Relaxed structures: GaAs/Zn0.5625Cd0.4375S on Ge(110)

Each layer is strained to the substrate's lattice, and an alloy is one quasirandom cell.

A superlattice of the two layers (As32Cd14Ga32S32Zn18), relaxed in r2SCAN:
128
Lattice="7.9903 0 0 0 11.3 0 0 0 31.5819" pbc="T T T"
As 1.99 9.917 0.976
Ga 0.016 0.028 1.054
Ga 3.968 0.038 1.072
As 1.997 4.355 1.084
As 5.988 4.4 1.07
Ga 0.017 5.739 1.068
Ga 3.973 5.756 1.107
As 5.988 9.999 1.085
As 3.989 1.55 3.004
As 0.003 1.556 2.98
Ga 5.99 2.974 3.038
As 0.001 7.22 3.015
Ga 1.997 8.629 3.039
Ga 1.997 2.968 3.068
As 3.992 7.219 3.051
Ga 5.992 8.625 3.076
Ga 3.996 0.148 5.017
Ga 7.988 0.149 4.998
As 5.993 4.367 5.044
Ga 3.996 5.783 5.027
Ga 7.988 5.785 5.01
As 1.996 10.04 5.029
As 1.996 4.375 5.059
As 5.993 10.037 5.06
As 0.001 1.551 7.009
As 3.995 1.554 7.021
Ga 5.995 2.962 7.039
As 0 7.204 7.011
As 3.996 7.21 7.01
Ga 1.995 8.62 7.023
Ga 5.995 8.62 7.046
Ga 1.996 2.964 7.051
Ga 0.002 0.139 9.008
Ga 3.994 0.138 9.017
As 1.998 4.381 9.04
As 5.993 4.384 9.023
Ga 0.002 5.793 9.013
Ga 3.994 5.792 8.995
As 1.997 10.024 9.027
As 5.994 10.027 9.042
As 0.001 1.562 10.998
As 3.996 1.554 11.01
Ga 2 2.97 11.041
Ga 5.992 2.97 11.017
As 0.002 7.193 11.019
As 3.995 7.192 10.986
Ga 1.999 8.606 11.026
Ga 5.993 8.604 11.033
Ga 0 0.149 12.986
Ga 3.998 0.153 13.013
As 5.995 4.369 13.023
Ga 0.002 5.795 13.029
Ga 3.997 5.793 12.983
As 1.994 10.042 13.012
As 6 10.036 13.017
As 1.998 4.368 13.056
As 3.998 7.229 14.932
As 7.989 1.438 15.042
Ga 1.98 2.849 14.984
Ga 6.015 2.863 14.95
Ga 1.983 8.569 14.958
Ga 6.018 8.573 14.971
As 4.001 1.478 15.055
As 0.009 7.149 15.056
S 6.109 4.201 16.872
Zn 0.025 5.609 16.937
Cd 3.96 5.593 16.912
Zn 0.024 11.202 16.932
Zn 3.974 11.215 16.919
S 1.874 4.103 16.984
S 1.995 9.831 16.97
S 6.002 9.871 16.956
S 3.867 1.313 18.814
Zn 1.926 2.639 18.831
Zn 1.953 8.358 18.85
Zn 6.065 8.368 18.794
S 0.121 1.148 18.93
Cd 6.046 2.611 18.851
S 0.012 6.972 18.874
S 4.007 7.209 18.872
S 1.875 4.101 20.669
S 6.116 9.746 20.669
S 6.106 4.236 20.797
Zn 0.035 5.583 20.79
Cd 3.949 5.567 20.79
S 1.864 9.614 20.833
Cd 3.948 11.048 20.804
Zn 0.037 11.062 20.814
S 0.003 1.013 22.788
Cd 1.943 2.645 22.752
Cd 6.058 2.645 22.771
S 0.128 6.844 22.792
S 3.874 7.075 22.803
Zn 1.934 8.35 22.812
Cd 6.063 8.347 22.785
S 4 1.172 22.889
S 6.106 4.244 24.724
S 1.983 9.732 24.734
S 1.863 4.103 24.821
Zn 0.032 5.568 24.769
Cd 3.943 5.555 24.813
S 5.993 9.856 24.833
Zn 0.031 11.073 24.778
Zn 3.952 11.1 24.777
S 3.86 1.3 26.588
Zn 1.923 2.64 26.641
Zn 6.065 8.374 26.643
S 0.122 1.135 26.696
Cd 6.042 2.61 26.657
S 0.013 6.987 26.652
S 4.01 7.207 26.728
Zn 1.958 8.363 26.654
S 1.874 4.11 28.46
S 6.118 9.749 28.51
S 6.109 4.241 28.595
Zn 0.034 5.571 28.561
Cd 3.95 5.552 28.642
S 1.877 9.609 28.637
Zn 0.044 11.061 28.611
Cd 3.953 11.051 28.6
S 0.005 1.122 30.543
Cd 1.95 2.78 30.627
S 0.123 6.876 30.566
S 3.996 1.251 30.654
Cd 6.048 2.769 30.664
S 3.883 7.016 30.72
Zn 1.955 8.388 30.658
Cd 6.05 8.395 30.652
